Relaxed point defects in Nb2CO7 (P-1)

Each is one defect in a periodic cell, named by the atoms that it adds and removes. Nearby atoms may have rearranged, and its site needn't be the most stable one. Unless it was free, the lattice is the bulk crystal's, which may come from another functional.

One O vacancy (C8Nb16O55, charge +2), loosely relaxed in r2SCAN:
79
Lattice="5.8107 -8.3369 0.2018 -7.7791 -0.2078 7.8799 -7.7933 0.1559 -7.8936" pbc="T T T"
Nb -2.945 -6.802 -7.398
O -6.781 -1.24 -6.003
O -2.91 -6.747 -5.598
Nb -6.823 -1.282 -4.208
O -7.91 -3.108 -4.071
O -5.739 -3.102 -4.06
C -6.824 -3.786 -3.961
O -8.784 -0.654 -4.03
O -4.843 -0.647 -3.969
O -4.957 -7.513 -3.776
O -2.905 -3.177 -3.849
O -0.939 -7.514 -3.689
O -6.825 -5.044 -3.736
O -4.017 -5.103 -3.581
C -2.923 -4.431 -3.626
Nb -2.958 -6.931 -3.454
O -1.85 -5.119 -3.464
Nb 0.948 -6.951 -3.433
O -2.884 -1.21 -2.052
O -6.862 -1.453 -2.045
O -10.66 -1.226 -2.044
O -3.032 -7.026 -1.659
O -6.773 -6.753 -1.745
O 0.997 -6.655 -1.675
O -10.703 -3.306 -0.297
Nb -2.894 -1.304 -0.253
O -2.93 -3.277 -0.241
Nb -6.838 -1.395 -0.243
Nb -10.694 -1.336 -0.242
O -12.629 -0.758 -0.126
O -4.845 -0.762 -0.123
Nb -6.836 -7.016 0.017
C -10.712 -4.54 0.019
O 2.043 -3.151 -0.004
O -0.123 -3.148 0.024
O -8.803 -0.737 0.016
O -0.989 -0.693 0.003
O -9.632 -5.236 0.104
C -2.932 -4.517 0.06
C 0.961 -3.827 0.144
O -5.765 -3.229 0.061
O -0.967 -7.632 0.164
O -11.793 -5.201 0.229
O -4.016 -5.189 0.229
O -1.852 -5.204 0.174
O -7.926 -3.206 0.159
O -8.702 -7.618 0.306
O 2.83 -7.556 0.336
C -6.845 -3.881 0.276
O -4.986 -7.57 0.437
Nb 0.923 -7.053 0.364
O 0.959 -5.074 0.432
Nb -2.945 -6.996 0.491
O -6.847 -5.137 0.63
O -10.758 -1.617 1.876
O -2.942 -1.529 1.887
O -6.762 -1.354 1.899
O 0.803 -7.036 2.239
O -2.852 -6.954 2.289
O -6.844 -5.385 3.588
C -6.834 -4.078 3.64
O -7.915 -3.392 3.656
O -5.745 -3.405 3.652
Nb -10.692 -1.459 3.675
Nb -6.82 -1.533 3.689
Nb -2.892 -1.441 3.694
O -8.794 -0.877 3.844
O -4.836 -0.911 3.933
O -2.916 -3.371 4.025
O -4.953 -7.674 4.051
Nb 0.925 -7.173 4.118
C -2.924 -4.627 4.25
O -0.957 -7.773 4.29
O -1.844 -5.319 4.33
Nb -2.947 -7.136 4.428
O -4.013 -5.298 4.379
O -6.847 -1.636 5.822
O -2.996 -7.219 6.224
Nb -6.815 -1.55 7.637

One Nb vacancy (C8Nb15O56, charge -5), loosely relaxed in r2SCAN:
79
Lattice="5.8107 -8.3369 0.2018 -7.7791 -0.2078 7.8799 -7.7933 0.1559 -7.8936" pbc="T T T"
Nb -3.029 -6.818 -7.611
O -7.026 -1.381 -6.065
O -2.931 -6.872 -5.729
Nb -6.863 -1.292 -4.269
O -2.934 -3.18 -4.172
O -5.781 -3.15 -4.202
O -4.888 -0.698 -4.248
C -2.942 -4.431 -3.909
C -6.842 -3.803 -3.893
O -7.926 -3.115 -3.922
O -8.809 -0.71 -3.939
O -0.999 -7.584 -3.754
O -4.966 -7.53 -3.822
O -4.034 -5.08 -3.782
O -1.861 -5.104 -3.809
Nb -6.877 -7.027 -3.575
Nb 0.905 -6.992 -3.578
Nb -2.975 -6.935 -3.559
O -6.824 -5.016 -3.516
O -6.629 -1.402 -2.172
O -3.06 -1.216 -2.218
O -10.86 -1.223 -2.093
O -6.88 -7.06 -1.756
O 0.936 -7.042 -1.769
O -2.987 -6.804 -1.816
O -2.859 -3.251 -0.482
O -0.113 -3.218 -0.448
O -7.829 -3.255 -0.298
Nb -2.891 -1.517 -0.333
Nb -6.773 -1.338 -0.347
Nb -10.562 -1.14 -0.257
O -8.73 -0.957 -0.271
O -10.695 -3.226 -0.202
O -5.666 -3.204 -0.199
O -1.008 -0.806 -0.162
C -6.739 -3.903 -0.148
C 0.93 -3.881 -0.106
O 1.997 -3.177 0.041
O -6.711 -5.156 0.066
O 0.897 -5.132 0.093
C -10.715 -4.459 0.097
O -4.785 -0.864 0.063
O -12.695 -0.84 0.071
O -8.794 -7.697 0.196
O -0.875 -7.708 0.16
O 2.831 -7.519 0.248
O -11.813 -5.138 0.166
O -5.025 -7.561 0.284
O -9.657 -5.165 0.302
Nb -6.865 -7.127 0.418
Nb 0.92 -7.124 0.419
C -2.809 -4.738 1.433
O -3.974 -4.71 1.496
O -1.641 -4.729 1.454
O -6.916 -1.567 1.813
O -10.584 -1.458 1.83
O -2.808 -1.61 1.885
O -6.984 -6.824 2.241
O 0.867 -6.859 2.257
O -2.852 -6.964 2.43
Nb -6.843 -1.477 3.62
O -5.769 -3.338 3.728
Nb -10.709 -1.41 3.678
Nb -2.918 -1.419 3.698
O -4.857 -0.903 3.696
O -8.789 -0.898 3.924
C -6.839 -3.983 4.015
O -7.92 -3.291 3.956
O -4.974 -7.67 4.056
O -2.926 -3.353 4.073
O -0.961 -7.787 4.169
Nb -2.969 -7.117 4.183
O -1.845 -5.272 4.438
O -6.836 -5.192 4.401
C -2.929 -4.603 4.364
O -4.022 -5.251 4.494
O -6.646 -1.589 5.743
O -2.87 -7.15 6.232
Nb -6.818 -1.544 7.56

One Nb vacancy (C8Nb15O56, charge -4, atomic moments summing to 0.8 μB), loosely relaxed in r2SCAN:
79
Lattice="5.8107 -8.3369 0.2018 -7.7791 -0.2078 7.8799 -7.7933 0.1559 -7.8936" pbc="T T T"
Nb -3.023 -6.834 -7.439
O -7.019 -1.33 -6.063
O -2.928 -6.831 -5.636
Nb -6.857 -1.266 -4.267
O -5.769 -3.125 -4.217
O -4.87 -0.672 -4.249
O -2.923 -3.19 -4.115
C -6.83 -3.779 -3.914
O -7.917 -3.096 -3.946
O -8.807 -0.68 -3.905
O -4.959 -7.501 -3.754
C -2.933 -4.425 -3.791
O -0.995 -7.557 -3.693
O -1.856 -5.101 -3.651
Nb -6.875 -6.997 -3.591
Nb 0.921 -6.98 -3.592
O -4.026 -5.074 -3.649
O -6.812 -4.995 -3.538
Nb -2.969 -6.923 -3.392
O -6.614 -1.407 -2.172
O -3.048 -1.178 -2.226
O -10.877 -1.281 -2.099
O -6.952 -7.049 -1.776
O 1.016 -7.038 -1.786
O -2.994 -6.842 -1.659
O -2.879 -3.228 -0.466
O -0.136 -3.19 -0.414
Nb -6.775 -1.338 -0.352
O -7.826 -3.26 -0.321
Nb -2.9 -1.494 -0.337
Nb -10.568 -1.166 -0.259
O -8.742 -0.968 -0.291
O -10.693 -3.266 -0.218
O -5.667 -3.189 -0.155
C -6.735 -3.9 -0.143
C 0.914 -3.871 -0.124
O -1.009 -0.763 -0.144
O 1.993 -3.177 -0.011
O -12.713 -0.834 0.046
O -4.786 -0.846 0.048
O -0.869 -7.693 0.148
O -6.7 -5.156 0.058
O 0.875 -5.124 0.051
C -10.712 -4.488 0.091
O -8.82 -7.68 0.188
O -11.806 -5.164 0.244
O -9.651 -5.216 0.237
O -5.034 -7.58 0.271
O 2.853 -7.509 0.291
Nb -6.867 -7.122 0.403
Nb 0.922 -7.111 0.408
C -2.83 -4.88 1.346
O -3.996 -4.884 1.38
O -1.664 -4.836 1.385
O -6.92 -1.553 1.797
O -10.588 -1.507 1.816
O -2.801 -1.546 1.892
O -7.009 -6.839 2.223
O 0.882 -6.84 2.242
O -2.841 -7.083 2.349
Nb -6.842 -1.466 3.599
O -5.744 -3.307 3.745
Nb -10.7 -1.422 3.666
Nb -2.915 -1.394 3.702
O -4.865 -0.864 3.691
O -7.904 -3.298 3.878
O -8.788 -0.9 3.938
O -4.924 -7.647 3.966
C -6.816 -3.971 3.982
O -2.901 -3.365 3.963
O -1.006 -7.737 4.075
C -2.916 -4.6 4.277
Nb -2.972 -7.131 4.376
O -4.013 -5.256 4.389
O -1.844 -5.287 4.412
O -6.808 -5.184 4.359
O -6.689 -1.548 5.725
O -2.961 -7.168 6.207
Nb -6.823 -1.537 7.546

One C vacancy (C7Nb16O56, charge -4), loosely relaxed in r2SCAN:
79
Lattice="5.8107 -8.3369 0.2018 -7.7791 -0.2078 7.8799 -7.7933 0.1559 -7.8936" pbc="T T T"
Nb -3.123 -6.812 -7.379
O -3.898 -4.778 -7.087
O -6.986 -1.241 -6.033
O -2.9 -6.889 -5.545
O -5.822 -3.154 -4.326
Nb -6.892 -1.275 -4.232
O -7.977 -3.111 -4.085
O -4.93 -0.688 -4.141
C -6.891 -3.796 -4.039
O -2.972 -3.188 -3.995
O -8.84 -0.673 -3.846
O -4.973 -7.498 -3.678
C -2.982 -4.431 -3.746
O -1.055 -7.573 -3.579
O -4.071 -5.101 -3.645
O -1.903 -5.117 -3.616
O -6.883 -5.009 -3.65
Nb -6.914 -6.996 -3.54
Nb 0.885 -6.985 -3.523
Nb -3.008 -6.935 -3.396
O -6.697 -1.645 -2.177
O -3.073 -1.116 -2.186
O -10.86 -1.351 -2.063
O 0.903 -7.013 -1.721
O -6.904 -6.94 -1.714
O -3.049 -6.739 -1.584
O -2.756 -3.081 -0.389
Nb -6.761 -1.451 -0.35
Nb -2.958 -1.364 -0.272
O -10.576 -3.289 -0.178
Nb -10.592 -1.255 -0.219
O -8.766 -1.052 -0.201
O -1.091 -7.856 -0.086
O 1.392 -5.084 -0.087
C 1.167 -3.84 -0.112
O 0.017 -3.258 -0.11
O -5.566 -3.231 -0.11
O -1.045 -0.709 -0.089
C -6.616 -3.946 0.042
O -7.741 -3.331 -0.016
O -12.681 -0.791 0.005
O -4.881 -0.727 0.025
O -9.66 -5.31 0.076
O -8.81 -7.665 0.179
C -10.638 -4.481 0.248
O -4.936 -7.592 0.321
O -6.569 -5.193 0.259
O 2.814 -7.333 0.357
Nb -6.869 -7.149 0.445
Nb 0.578 -6.904 0.438
Nb -2.802 -6.442 0.585
O -0.985 -5.681 0.692
O -3.76 -5.045 0.961
O -6.852 -1.481 1.846
O -10.7 -1.538 1.871
O -2.878 -1.394 1.927
O -2.831 -7.213 2.317
O 0.808 -7.008 2.279
O -7.066 -6.936 2.269
Nb -6.874 -1.457 3.646
Nb -10.754 -1.415 3.731
Nb -2.961 -1.397 3.736
O -2.95 -3.368 3.835
O -7.946 -3.315 3.78
O -4.892 -0.877 3.841
O -5.783 -3.288 3.86
O -8.832 -0.891 3.926
O -4.996 -7.657 4.029
C -6.863 -3.971 3.988
O -4.054 -5.289 4.119
C -2.964 -4.619 4.062
O -1.891 -5.299 4.233
O -1.02 -7.759 4.263
Nb -3.004 -7.133 4.339
O -6.86 -5.187 4.36
O -6.846 -1.588 5.772
O -3.098 -7.068 6.17
Nb -6.841 -1.514 7.593
O -5.61 -3.233 7.702

One C vacancy (C7Nb16O56, charge -3, atomic moments summing to 0.9 μB), loosely relaxed in r2SCAN:
79
Lattice="5.8107 -8.3369 0.2018 -7.7791 -0.2078 7.8799 -7.7933 0.1559 -7.8936" pbc="T T T"
Nb -3.069 -6.833 -7.368
O -3.892 -4.833 -7.127
O -6.956 -1.26 -6.04
O -2.912 -6.886 -5.545
O -5.829 -3.148 -4.281
Nb -6.9 -1.279 -4.236
O -7.991 -3.109 -4.104
O -4.929 -0.703 -4.077
C -6.908 -3.794 -4.042
O -2.991 -3.196 -4.017
O -8.85 -0.666 -3.878
C -2.995 -4.436 -3.753
O -6.91 -5.02 -3.694
O -1.06 -7.575 -3.599
O -4.984 -7.497 -3.626
O -4.081 -5.11 -3.628
O -1.914 -5.118 -3.628
Nb -6.928 -6.992 -3.515
Nb 0.869 -6.978 -3.521
Nb -3.014 -6.937 -3.39
O -6.755 -1.617 -2.161
O -2.988 -1.207 -2.153
O -10.829 -1.371 -2.053
O 0.901 -6.993 -1.72
O -6.959 -6.9 -1.698
O -2.975 -6.764 -1.576
O -2.858 -3.157 -0.251
Nb -6.791 -1.458 -0.343
Nb -2.958 -1.373 -0.262
Nb -10.602 -1.247 -0.22
O 1.431 -5.099 -0.064
C 1.187 -3.86 -0.128
O -10.562 -3.287 -0.126
O 0.027 -3.295 -0.138
O -5.604 -3.215 -0.094
O -8.765 -0.995 -0.149
O -1.054 -0.745 -0.055
O -1.047 -7.822 -0.04
O -7.775 -3.33 -0.005
O -12.693 -0.795 -0.038
O -4.869 -0.738 -0.022
O -9.643 -5.32 0.063
C -6.648 -3.939 0.076
O -8.838 -7.687 0.198
C -10.628 -4.498 0.242
O -4.971 -7.581 0.295
O 2.822 -7.425 0.321
O -6.579 -5.174 0.341
Nb -6.866 -7.146 0.448
Nb 0.701 -6.941 0.447
Nb -2.594 -6.446 0.537
O -3.542 -4.852 0.704
O -0.894 -5.647 0.759
O -6.831 -1.474 1.84
O -10.742 -1.515 1.875
O -2.927 -1.381 1.936
O -2.926 -7.074 2.248
O -7.055 -6.989 2.271
O 0.874 -7.046 2.275
Nb -6.884 -1.451 3.641
Nb -10.766 -1.423 3.719
Nb -2.974 -1.393 3.742
O -2.978 -3.364 3.831
O -7.969 -3.297 3.769
O -5.806 -3.284 3.862
O -8.841 -0.855 3.857
O -4.905 -0.87 3.887
C -6.89 -3.963 3.974
O -5.003 -7.671 4.066
O -4.081 -5.283 4.135
C -2.99 -4.611 4.077
O -1.041 -7.73 4.197
O -1.917 -5.29 4.258
O -6.892 -5.188 4.319
Nb -3.025 -7.121 4.359
O -6.895 -1.565 5.762
O -3.085 -7.096 6.167
Nb -6.845 -1.539 7.58
O -5.601 -3.244 7.665

One interstitial O atom (C8Nb16O57, charge -2), loosely relaxed in r2SCAN:
81
Lattice="5.8107 -8.3369 0.2018 -7.7791 -0.2078 7.8799 -7.7933 0.1559 -7.8936" pbc="T T T"
O -4.15 -4.938 -7.481
Nb -2.982 -6.702 -7.388
O -6.85 -1.077 -5.952
O -2.976 -6.913 -5.585
O -2.897 -3.163 -4.166
O -5.724 -3.073 -4.17
Nb -6.781 -1.218 -4.161
C -6.806 -3.732 -3.966
O -7.884 -3.036 -4.014
O -4.8 -0.657 -3.926
O -8.756 -0.615 -3.89
O -1.823 -5.089 -3.77
C -2.899 -4.386 -3.834
O -6.809 -4.971 -3.666
O -4.89 -7.458 -3.592
O -0.937 -7.494 -3.595
O -3.98 -5.043 -3.598
Nb -6.822 -6.939 -3.435
Nb -2.904 -6.879 -3.43
Nb 0.976 -6.91 -3.409
O -2.895 -1.509 -2.032
O -10.663 -1.444 -2.044
O -6.754 -1.432 -2.028
O 0.994 -6.929 -1.614
O -6.816 -6.827 -1.614
O -2.899 -6.833 -1.631
O 0.337 -4.247 -1.46
O -0.95 -0.263 -0.633
C 0.91 -4.209 -0.386
Nb -6.765 -1.372 -0.209
Nb -2.577 -1.404 -0.218
Nb -10.73 -1.267 -0.229
O -7.983 -3.161 -0.11
O -8.775 -0.726 -0.069
O -3.289 -3.307 -0.031
O -10.896 -3.209 0.047
O -4.821 -0.861 -0.019
O -12.645 -0.823 -0.023
O 1.564 -3.172 0.089
O -4.918 -7.598 0.241
C -6.965 -3.876 0.208
O -0.911 -2.389 0.197
O -8.774 -7.58 0.321
O -0.967 -7.628 0.272
O 2.906 -7.606 0.319
C -3.107 -4.515 0.26
O -5.854 -3.238 0.258
O -4.127 -5.304 0.403
O -1.969 -5.11 0.398
C -10.861 -4.432 0.359
Nb -6.883 -7.115 0.515
Nb -2.935 -7.028 0.523
O 0.925 -5.237 0.462
O -7.032 -5.118 0.49
Nb 0.975 -7.175 0.554
O -9.762 -5.051 0.591
O -2.831 -1.289 1.917
O -6.864 -1.35 1.97
O -10.586 -1.348 1.958
O -6.78 -7.158 2.316
O -2.922 -7.093 2.328
O 0.931 -7.12 2.383
O -2.891 -3.304 3.689
Nb -2.876 -1.329 3.727
O -7.885 -3.253 3.796
Nb -10.649 -1.369 3.776
Nb -6.79 -1.413 3.783
C -2.893 -4.556 3.923
C -6.805 -3.936 3.914
O -5.721 -3.247 3.886
O -6.792 -5.207 4.01
O -1.81 -5.237 4.013
O -4.797 -0.838 3.985
O -3.978 -5.223 4.064
O -8.748 -0.775 4.085
O -0.942 -7.669 4.338
O -4.87 -7.64 4.325
Nb -2.899 -7.022 4.471
O -6.738 -1.584 5.866
O -2.877 -6.616 6.227
Nb -7.04 -1.551 7.676

One interstitial O atom (C8Nb16O57, charge -1, atomic moments summing to 0.9 μB), loosely relaxed in r2SCAN:
81
Lattice="5.8107 -8.3369 0.2018 -7.7791 -0.2078 7.8799 -7.7933 0.1559 -7.8936" pbc="T T T"
O -4.151 -4.959 -7.521
Nb -2.983 -6.715 -7.342
O -6.852 -1.062 -5.972
O -2.98 -6.854 -5.543
O -5.719 -3.068 -4.199
Nb -6.779 -1.218 -4.184
O -2.888 -3.152 -4.113
O -7.881 -3.04 -4.058
C -6.801 -3.735 -4.009
O -4.794 -0.659 -3.94
O -8.75 -0.611 -3.887
C -2.894 -4.383 -3.797
O -1.817 -5.083 -3.729
O -6.803 -4.978 -3.73
O -4.889 -7.462 -3.591
O -0.94 -7.495 -3.586
O -3.978 -5.038 -3.575
Nb -6.816 -6.937 -3.443
Nb -2.905 -6.876 -3.397
Nb 0.976 -6.91 -3.425
O -10.659 -1.439 -2.046
O -6.751 -1.436 -2.047
O -2.861 -1.434 -2.041
O 1.006 -6.893 -1.627
O -6.809 -6.799 -1.628
O -2.906 -6.816 -1.598
O 0.353 -4.19 -1.434
C 0.928 -4.191 -0.363
O -0.948 -0.448 -0.272
Nb -6.785 -1.369 -0.238
Nb -2.755 -1.395 -0.231
Nb -10.717 -1.269 -0.239
O -8.008 -3.142 -0.113
O -8.772 -0.72 -0.073
O -3.323 -3.299 -0.015
O -10.909 -3.22 -0.004
O -4.8 -0.861 -0.046
O -12.65 -0.812 -0.048
O 1.611 -3.164 0.123
O -4.926 -7.601 0.249
C -6.985 -3.859 0.182
O -5.869 -3.227 0.191
O -0.923 -2.401 0.159
O -8.765 -7.563 0.27
O -0.964 -7.627 0.255
O 2.895 -7.596 0.285
C -3.132 -4.511 0.283
C -10.868 -4.443 0.312
O -4.144 -5.301 0.429
O -1.984 -5.076 0.415
Nb -6.88 -7.072 0.499
Nb 0.969 -7.148 0.536
Nb -2.94 -7.023 0.532
O 0.919 -5.207 0.487
O -9.766 -5.06 0.545
O -7.047 -5.095 0.485
O -10.602 -1.38 1.914
O -6.837 -1.356 1.927
O -2.837 -1.309 1.923
O -6.803 -7.142 2.296
O -2.909 -7.069 2.332
O 0.942 -7.137 2.356
O -2.883 -3.323 3.736
Nb -10.649 -1.369 3.723
Nb -6.778 -1.414 3.729
Nb -2.868 -1.339 3.729
O -7.872 -3.246 3.797
C -6.794 -3.932 3.908
O -5.708 -3.244 3.857
O -6.785 -5.201 4.02
C -2.886 -4.564 4.02
O -8.744 -0.795 4.017
O -4.793 -0.84 3.986
O -1.805 -5.248 4.136
O -3.971 -5.233 4.175
O -4.871 -7.65 4.277
O -0.937 -7.683 4.313
Nb -2.899 -7.052 4.477
O -6.778 -1.554 5.849
O -2.897 -6.847 6.271
Nb -6.889 -1.544 7.652

One interstitial Nb atom (C8Nb17O56, charge +5), loosely relaxed in r2SCAN:
81
Lattice="5.8107 -8.3369 0.2018 -7.7791 -0.2078 7.8799 -7.7933 0.1559 -7.8936" pbc="T T T"
O -4.026 -4.987 -7.505
O -7.029 -1.431 -5.955
Nb -8.756 -0.661 -5.979
O -3.017 -7.131 -5.701
O -2.906 -3.195 -4.249
O -4.803 -0.702 -4.177
O -1.838 -5.15 -3.967
C -2.914 -4.441 -4.001
O -5.659 -3.156 -4.024
O -8.789 -0.728 -3.95
O -0.989 -7.59 -3.761
O -3.996 -5.112 -3.788
C -6.751 -3.807 -3.806
O -7.82 -3.086 -3.802
Nb -6.656 -1.339 -3.819
O -4.919 -7.578 -3.583
Nb -6.876 -6.983 -3.517
Nb -2.933 -6.866 -3.48
Nb 0.934 -6.932 -3.505
O -6.776 -5.043 -3.529
O -3.138 -1.448 -2.114
O -10.883 -1.541 -1.993
O -6.616 -1.284 -1.994
O -6.957 -7.129 -1.727
O 0.867 -7.101 -1.71
O -2.833 -6.799 -1.694
O -7.949 -3.147 -0.321
O -0.036 -3.118 -0.267
Nb -3.104 -1.328 -0.325
O -8.799 -0.689 -0.256
C -6.883 -3.843 -0.121
C 1.022 -3.831 -0.079
O -1.009 -0.772 -0.104
O -6.899 -5.106 0.012
O -5.794 -3.156 -0.034
O -2.948 -3.239 -0.04
Nb -6.869 -1.353 -0.046
Nb -10.685 -1.288 -0.039
O 2.874 -7.595 0.125
O 0.969 -5.082 0.12
O -10.703 -3.25 0.129
O -12.593 -0.798 0.135
O -4.934 -7.566 0.166
C -2.939 -4.487 0.209
O -4.882 -0.802 0.153
O -8.793 -7.684 0.28
O -0.987 -7.615 0.325
O -4.027 -5.174 0.259
C -10.716 -4.492 0.338
Nb -6.868 -7.003 0.446
Nb -2.954 -6.964 0.363
O -9.638 -5.2 0.446
O -1.856 -5.157 0.376
Nb 0.944 -6.996 0.453
O -7.096 -1.549 1.875
O -2.721 -1.494 1.942
O -10.453 -1.328 1.883
O -3.037 -7.123 2.22
O -6.826 -6.864 2.238
O 1.028 -6.917 2.244
Nb -6.884 -1.5 3.72
Nb -10.668 -1.44 3.723
O -4.88 -0.919 3.723
O -2.935 -3.385 3.759
O -5.807 -3.308 3.786
O -1.831 -5.321 4.028
C -2.915 -4.631 4.026
O -0.992 -7.759 4.078
Nb -2.944 -7.107 4.144
C -6.864 -3.962 4.12
Nb -3.101 -1.471 4.082
O -8.799 -0.854 4.08
O -4.912 -7.704 4.232
O -3.996 -5.297 4.235
O -7.943 -3.256 4.17
O -6.845 -5.19 4.44
O -6.593 -1.454 5.776
O -2.831 -7.014 6.134
Nb -6.656 -1.564 7.553
O -5.651 -3.38 7.791
Nb -2.934 -7.077 7.941

One interstitial Nb atom (C8Nb17O56, charge +4, atomic moments summing to 0.9 μB), loosely relaxed in r2SCAN:
81
Lattice="5.8107 -8.3369 0.2018 -7.7791 -0.2078 7.8799 -7.7933 0.1559 -7.8936" pbc="T T T"
O -4.033 -5.001 -7.478
O -7.046 -1.461 -5.965
Nb -8.818 -0.709 -5.911
O -3.061 -7.169 -5.678
O -2.897 -3.183 -4.266
O -4.801 -0.678 -4.186
O -1.83 -5.139 -3.987
C -2.903 -4.422 -3.998
O -5.655 -3.142 -4.027
Nb -6.656 -1.312 -3.87
O -8.76 -0.723 -3.856
O -0.978 -7.565 -3.77
C -6.744 -3.794 -3.817
O -7.817 -3.079 -3.828
O -3.98 -5.087 -3.745
O -4.909 -7.552 -3.588
Nb -6.862 -6.975 -3.508
Nb -2.92 -6.851 -3.458
Nb 0.948 -6.922 -3.501
O -6.767 -5.031 -3.535
O -3.11 -1.412 -2.131
O -10.883 -1.547 -2.003
O -6.597 -1.318 -2.009
O -6.963 -7.107 -1.717
O 0.857 -7.078 -1.707
O -2.801 -6.791 -1.68
O -7.947 -3.164 -0.31
O -0.057 -3.137 -0.279
Nb -3.089 -1.343 -0.344
O -8.799 -0.7 -0.252
O -2.955 -3.281 -0.177
Nb -10.713 -1.316 -0.15
C -6.884 -3.854 -0.081
C 1.007 -3.843 -0.1
Nb -6.87 -1.353 -0.1
O -1.022 -0.777 -0.083
O -5.8 -3.165 0.027
O 2.867 -7.594 0.132
O -6.903 -5.118 0.054
O 0.96 -5.089 0.13
C -2.953 -4.51 0.143
O -12.614 -0.811 0.135
O -4.884 -0.795 0.111
O -4.941 -7.583 0.153
O -4.039 -5.202 0.185
O -10.703 -3.263 0.183
O -8.796 -7.683 0.304
O -0.997 -7.621 0.342
Nb -2.969 -6.988 0.388
O -1.876 -5.169 0.38
C -10.722 -4.506 0.386
Nb -6.867 -7.028 0.451
Nb 0.939 -7.01 0.454
O -9.649 -5.219 0.514
O -2.821 -1.59 1.872
O -7.067 -1.529 1.869
O -10.465 -1.293 1.865
O -3.058 -7.068 2.24
O -6.81 -6.866 2.246
O 1.026 -6.914 2.247
Nb -6.861 -1.48 3.694
Nb -10.658 -1.42 3.667
O -4.885 -0.875 3.734
O -2.893 -3.39 3.807
O -5.776 -3.292 3.795
Nb -3.072 -1.453 3.979
O -8.785 -0.839 4.049
O -0.988 -7.737 4.08
O -1.806 -5.329 4.074
C -2.885 -4.627 4.083
C -6.838 -3.945 4.109
O -7.919 -3.246 4.134
O -4.906 -7.684 4.239
Nb -2.933 -7.104 4.178
O -3.969 -5.284 4.31
O -6.823 -5.175 4.431
O -6.64 -1.435 5.786
O -2.825 -7.024 6.165
Nb -6.693 -1.565 7.563
O -5.669 -3.388 7.742
Nb -2.938 -7.105 7.976

One interstitial C atom (C9Nb16O56, charge +4), loosely relaxed in r2SCAN:
81
Lattice="5.8107 -8.3369 0.2018 -7.7791 -0.2078 7.8799 -7.7933 0.1559 -7.8936" pbc="T T T"
O -5.891 -2.928 -7.484
O -4.065 -5.052 -7.432
O -7.592 -1.152 -5.941
O -2.956 -7.509 -5.691
C -8.761 -0.525 -5.619
O -2.961 -3.176 -4.27
O -5.82 -3.132 -4.328
O -4.816 -0.715 -4.182
O -1.883 -5.134 -4.081
C -2.962 -4.422 -4.059
O -8.763 -0.614 -4.101
C -6.871 -3.773 -3.919
Nb -6.718 -1.301 -3.905
O -4.037 -5.096 -3.822
O -7.914 -3.045 -3.753
O -0.961 -7.539 -3.748
O -4.907 -7.544 -3.633
O -6.84 -5.006 -3.614
Nb -6.834 -6.956 -3.525
Nb 0.933 -6.927 -3.51
Nb -2.935 -6.835 -3.494
O -10.671 -1.514 -2.096
O -3.057 -1.535 -2.077
O -6.703 -1.286 -2.07
O -6.883 -7.084 -1.732
O 0.922 -7.074 -1.714
O -2.853 -6.828 -1.716
O -0.115 -3.164 -0.392
O -0.984 -0.695 -0.391
Nb -2.899 -1.349 -0.287
O -7.922 -3.156 -0.214
O -5.752 -3.192 -0.158
O -8.759 -0.735 -0.172
C -6.852 -3.869 -0.111
Nb -6.786 -1.379 -0.071
Nb -10.678 -1.342 -0.087
O -6.877 -5.124 0.068
C 0.887 -3.818 0.07
O -10.762 -3.321 0.065
O -12.586 -0.843 0.09
O -4.781 -0.829 0.136
O -4.901 -7.621 0.156
O 2.892 -7.6 0.156
Nb 4.854 -6.968 0.168
O 0.908 -5.085 0.17
O -2.93 -3.232 0.223
O -8.751 -7.668 0.26
O -0.948 -7.652 0.271
C -2.931 -4.506 0.323
Nb -6.834 -7.049 0.429
Nb -2.928 -7.009 0.413
Nb 0.971 -7.028 0.438
O -4.014 -5.202 0.354
O -1.844 -5.191 0.397
C -10.764 -4.549 0.397
O -9.686 -5.232 0.608
O -6.958 -1.522 1.89
O -10.476 -1.37 1.877
O -2.158 -1.282 1.963
O -2.979 -7.16 2.247
O 0.989 -6.953 2.241
O -6.759 -6.926 2.23
O -3.016 -3.379 3.562
Nb -10.661 -1.419 3.733
O -4.817 -0.919 3.693
O -5.817 -3.313 3.814
Nb -6.851 -1.48 3.758
O -1.872 -5.282 3.928
C -2.972 -4.622 3.876
Nb -3.013 -1.465 3.966
O -4.035 -5.306 4.106
C -6.896 -3.951 4.098
O -7.963 -3.23 4.12
O -8.77 -0.837 4.072
O -0.965 -7.748 4.16
O -4.895 -7.716 4.257
Nb -2.928 -7.092 4.261
O -6.903 -5.187 4.391
O -6.528 -1.546 5.831
O -2.843 -6.895 6.183
Nb -6.798 -1.547 7.61
